Relaxed crystal structures

In3AlP4 (I-42m), relaxed in r2SCAN:
{"group": "I-42m", "cell": {"a": 5.795, "c": 11.571}, "sites": [["Al", "2a", 0, 0, 0], ["In", "2b", 0, 0, 0.5], ["In", "4d", 0, 0.5, 0.25], ["P", "8i", 0.2364, 0.2364, 0.1194]]}

InP (F-43m), relaxed in PBEsol:
{"group": "F-43m", "cell": {"a": 5.878}, "sites": [["In", "4a", 0, 0, 0], ["P", "4c", 0.25, 0.25, 0.25]]}
